Relaxed structures from a DFT study of Mo(CO)2 adsorbed on Si-terminated hexagonal MoSi2(10-11)

They can include metastable forms and reference structures, such as a clean host or a free molecule. Learned potentials proposed many of the starting structures, and made any amorphous part.

A slab (C2Mo19O2Si42), relaxed in rev-vdW-DF2 with the first 27 atoms held:
65
Lattice="10.3614 0 0 -1.1248 10.3002 0 0 0 25" pbc="T T F"
Si 4.466 0.665 6
Si 9.451 2.389 6.018
Si 7.545 4.098 6
Si 2.169 5.822 6.018
Si 0.262 7.532 6
Si 5.248 9.255 6.018
Si 1.502 1.751 6.596
Si 4.58 5.184 6.596
Si 7.659 8.617 6.596
Si 7.383 1.099 7.139
Mo 5.476 2.832 7.148
Si 0.1 4.532 7.139
Mo 8.555 6.265 7.148
Si 3.179 7.965 7.139
Mo 1.273 9.699 7.148
Mo 9.818 0.487 7.717
Mo 2.536 3.92 7.717
Mo 5.614 7.354 7.717
Si 3.408 1.566 8.296
Mo 8.417 3.292 8.287
Si 6.487 4.999 8.296
Mo 1.134 6.726 8.287
Si -0.796 8.433 8.296
Mo 4.213 10.159 8.287
Si 0.491 2.657 8.839
Si 3.57 6.09 8.839
Si 6.649 9.524 8.839
Si 1.39 0.373 9.374
Si 6.358 2.113 9.425
Si 4.467 3.806 9.373
Si 9.447 5.536 9.42
Si 7.551 7.238 9.368
Si 2.161 8.971 9.438
Si 8.755 1.472 10.071
Si 1.497 4.907 10.079
Si 4.553 8.361 10.122
Mo 2.358 2.551 10.459
Mo 5.426 5.994 10.472
Mo 8.481 9.42 10.501
Si 4.269 0.808 10.613
Si 7.359 4.274 10.584
Si 0.09 7.702 10.572
Mo 6.692 0.207 11.169
Mo 9.792 3.614 11.165
Mo 2.517 7.028 11.185
Mo 5.262 3.064 11.614
Mo 8.364 6.454 11.591
Mo 1.04 9.942 11.618
Si 3.415 4.715 11.832
Si 0.249 1.239 11.851
Si 6.532 8.107 11.874
Si 7.689 2.421 12.21
Si 0.4 5.836 12.225
Si 3.389 9.271 12.396
Si 3.234 1.746 12.812
Si 1.452 3.387 12.791
Si 6.307 5.168 12.815
Si 4.574 6.922 12.834
Si -0.915 8.558 12.778
Si 8.649 0.009 12.893
Mo 5.329 9.207 13.855
C 6.323 0.714 14.708
C 3.838 8.727 15.113
O 6.208 1.758 15.201
O 2.959 8.475 15.824

A slab (C2Mo19O2Si42), relaxed in rev-vdW-DF2 with the first 27 atoms held:
65
Lattice="10.3614 0 0 -1.1248 10.3002 0 0 0 25" pbc="T T F"
Si 4.466 0.665 6
Si 9.451 2.389 6.018
Si 7.545 4.098 6
Si 2.169 5.822 6.018
Si 0.262 7.532 6
Si 5.248 9.255 6.018
Si 1.502 1.751 6.596
Si 4.58 5.184 6.596
Si 7.659 8.617 6.596
Si 7.383 1.099 7.139
Mo 5.476 2.832 7.148
Si 0.1 4.532 7.139
Mo 8.555 6.265 7.148
Si 3.179 7.965 7.139
Mo 1.273 9.699 7.148
Mo 9.818 0.487 7.717
Mo 2.536 3.92 7.717
Mo 5.614 7.354 7.717
Si 3.408 1.566 8.296
Mo 8.417 3.292 8.287
Si 6.487 4.999 8.296
Mo 1.134 6.726 8.287
Si -0.796 8.433 8.296
Mo 4.213 10.159 8.287
Si 0.491 2.657 8.839
Si 3.57 6.09 8.839
Si 6.649 9.524 8.839
Si 1.373 0.376 9.376
Si 6.364 2.116 9.416
Si 4.466 3.81 9.37
Si 9.445 5.51 9.422
Si 7.552 7.227 9.373
Si 2.152 8.985 9.419
Si 4.52 8.339 10.022
Si 8.763 1.441 10.072
Si 1.487 4.911 10.082
Mo 2.345 2.568 10.473
Mo 5.427 6.009 10.492
Si 4.264 0.843 10.565
Si 7.356 4.264 10.567
Si 0.064 7.645 10.557
Mo 8.52 9.373 10.593
Mo 6.665 0.213 11.102
Mo 9.787 3.578 11.148
Mo 2.521 7.079 11.132
Mo 5.257 3.074 11.603
Mo 8.319 6.427 11.608
Mo 1.117 9.931 11.626
Si 0.316 1.247 11.833
Si 3.36 4.712 11.85
Si 6.361 8.153 11.769
Si 7.632 2.419 12.246
Si 3.523 9.254 12.217
Si 0.365 5.612 12.295
Si 8.577 0.133 12.786
Si 3.276 1.757 12.808
Si 6.282 5.142 12.818
Si 1.482 3.394 12.856
Si 4.522 6.881 12.855
Mo 0.145 7.932 13.14
Si 8.143 8.275 13.42
C 0.211 9.604 14.256
C 1.188 7.075 14.626
O 1.311 0.117 15.089
O 1.795 6.591 15.485

A slab (C2Mo19O2Si42), relaxed in rev-vdW-DF2 with the first 27 atoms held:
65
Lattice="10.3614 0 0 -1.1248 10.3002 0 0 0 25" pbc="T T F"
Si 4.466 0.665 6
Si 9.451 2.389 6.018
Si 7.545 4.098 6
Si 2.169 5.822 6.018
Si 0.262 7.532 6
Si 5.248 9.255 6.018
Si 1.502 1.751 6.596
Si 4.58 5.184 6.596
Si 7.659 8.617 6.596
Si 7.383 1.099 7.139
Mo 5.476 2.832 7.148
Si 0.1 4.532 7.139
Mo 8.555 6.265 7.148
Si 3.179 7.965 7.139
Mo 1.273 9.699 7.148
Mo 9.818 0.487 7.717
Mo 2.536 3.92 7.717
Mo 5.614 7.354 7.717
Si 3.408 1.566 8.296
Mo 8.417 3.292 8.287
Si 6.487 4.999 8.296
Mo 1.134 6.726 8.287
Si -0.796 8.433 8.296
Mo 4.213 10.159 8.287
Si 0.491 2.657 8.839
Si 3.57 6.09 8.839
Si 6.649 9.524 8.839
Si 1.388 0.375 9.376
Si 6.369 2.094 9.42
Si 4.477 3.804 9.366
Si 9.444 5.539 9.434
Si 7.545 7.241 9.37
Si 2.153 8.98 9.423
Si 8.782 1.471 10.079
Si 1.473 4.922 10.11
Si 4.552 8.346 10.085
Mo 2.341 2.563 10.481
Mo 5.405 5.993 10.502
Mo 8.517 9.419 10.461
Si 4.275 0.839 10.601
Si 7.376 4.263 10.562
Si 0.073 7.682 10.604
Mo 6.713 0.182 11.175
Mo 9.802 3.593 11.187
Mo 2.497 7.054 11.171
Mo 5.291 3.016 11.591
Mo 8.32 6.503 11.607
Mo 1.06 9.932 11.624
Si 0.338 1.289 11.838
Si 3.463 4.657 11.836
Si 6.432 8.122 11.845
Si 7.69 2.398 12.226
Si 3.469 9.275 12.236
Si 0.295 5.827 12.33
Si 3.212 1.755 12.833
Si 6.403 5.102 12.758
Si 9.393 8.598 12.82
Si 7.622 10.257 12.8
Si 1.492 3.561 12.887
Si 4.479 6.87 12.87
Mo 2.318 5.793 13.776
C 3.564 4.847 15.043
C 0.863 5.583 15.176
O 4.249 4.228 15.739
O 0.021 5.448 15.956

A slab (C2Mo19O2Si42), relaxed in rev-vdW-DF2 with the first 27 atoms held:
65
Lattice="10.3614 0 0 -1.1248 10.3002 0 0 0 25" pbc="T T F"
Si 4.466 0.665 6
Si 9.451 2.389 6.018
Si 7.545 4.098 6
Si 2.169 5.822 6.018
Si 0.262 7.532 6
Si 5.248 9.255 6.018
Si 1.502 1.751 6.596
Si 4.58 5.184 6.596
Si 7.659 8.617 6.596
Si 7.383 1.099 7.139
Mo 5.476 2.832 7.148
Si 0.1 4.532 7.139
Mo 8.555 6.265 7.148
Si 3.179 7.965 7.139
Mo 1.273 9.699 7.148
Mo 9.818 0.487 7.717
Mo 2.536 3.92 7.717
Mo 5.614 7.354 7.717
Si 3.408 1.566 8.296
Mo 8.417 3.292 8.287
Si 6.487 4.999 8.296
Mo 1.134 6.726 8.287
Si -0.796 8.433 8.296
Mo 4.213 10.159 8.287
Si 0.491 2.657 8.839
Si 3.57 6.09 8.839
Si 6.649 9.524 8.839
Si 4.482 3.789 9.346
Si 1.379 0.367 9.402
Si 6.387 2.102 9.416
Si 9.434 5.562 9.413
Si 7.541 7.249 9.366
Si 2.145 8.953 9.418
Si 8.775 1.472 10.094
Si 1.447 4.87 10.056
Si 4.565 8.35 10.084
Si 4.277 0.795 10.523
Mo 5.412 5.991 10.492
Mo 8.494 9.422 10.474
Mo 2.385 2.541 10.598
Si 7.36 4.273 10.554
Si 0.06 7.697 10.567
Mo 9.747 3.657 11.115
Mo 2.485 7.027 11.12
Mo 6.717 0.228 11.166
Mo 5.322 3.081 11.598
Si 3.412 4.783 11.626
Mo 8.336 6.498 11.594
Mo 1.064 9.831 11.62
Si 6.44 8.146 11.833
Si 0.329 1.237 11.865
Si 7.7 2.418 12.239
Si 0.36 5.863 12.244
Si 3.521 8.915 12.394
Si 8.807 0.037 12.835
Si 6.415 5.165 12.818
Si 9.355 8.573 12.813
Si 1.07 3.453 12.893
Si 4.586 6.786 12.896
Mo 4.188 0.889 13.058
Si 3.306 3.141 13.339
C 2.734 0.516 14.383
C 5.517 0.382 14.472
O 1.961 0.322 15.226
O 6.257 0.103 15.319

A slab (C2Mo19O2Si42), relaxed in rev-vdW-DF2 with the first 27 atoms held:
65
Lattice="10.3614 0 0 -1.1248 10.3002 0 0 0 25" pbc="T T F"
Si 4.466 0.665 6
Si 9.451 2.389 6.018
Si 7.545 4.098 6
Si 2.169 5.822 6.018
Si 0.262 7.532 6
Si 5.248 9.255 6.018
Si 1.502 1.751 6.596
Si 4.58 5.184 6.596
Si 7.659 8.617 6.596
Si 7.383 1.099 7.139
Mo 5.476 2.832 7.148
Si 0.1 4.532 7.139
Mo 8.555 6.265 7.148
Si 3.179 7.965 7.139
Mo 1.273 9.699 7.148
Mo 9.818 0.487 7.717
Mo 2.536 3.92 7.717
Mo 5.614 7.354 7.717
Si 3.408 1.566 8.296
Mo 8.417 3.292 8.287
Si 6.487 4.999 8.296
Mo 1.134 6.726 8.287
Si -0.796 8.433 8.296
Mo 4.213 10.159 8.287
Si 0.491 2.657 8.839
Si 3.57 6.09 8.839
Si 6.649 9.524 8.839
Si 1.397 0.375 9.362
Si 6.346 2.136 9.419
Si 4.454 3.8 9.407
Si 9.445 5.531 9.421
Si 7.549 7.232 9.363
Si 2.167 8.962 9.411
Si 8.733 1.471 10.01
Si 1.503 4.893 10.079
Si 4.554 8.352 10.105
Mo 2.361 2.519 10.526
Mo 5.425 5.995 10.482
Mo 8.501 9.423 10.506
Si 7.353 4.272 10.602
Si 0.082 7.676 10.556
Si 4.253 0.81 10.651
Mo 6.708 0.22 11.061
Mo 9.792 3.628 11.131
Mo 2.514 7.02 11.168
Mo 5.348 3.062 11.649
Mo 8.34 6.481 11.591
Mo 1.004 9.873 11.6
Si 0.137 1.243 11.793
Si 3.446 4.703 11.86
Si 6.49 8.153 11.87
Si 7.772 2.389 12.194
Si 0.368 5.875 12.238
Si 3.352 9.175 12.304
Si 1.466 3.593 12.784
Si 6.293 5.227 12.835
Si 9.386 8.545 12.795
Si 8.62 0.006 12.919
Si 4.539 6.962 12.893
Si 2.234 1.434 13.094
O 4.939 1.881 13.698
C 5.581 0.86 13.819
Mo 5.219 9.382 13.826
C 3.917 8.902 15.295
O 3.128 8.645 16.101
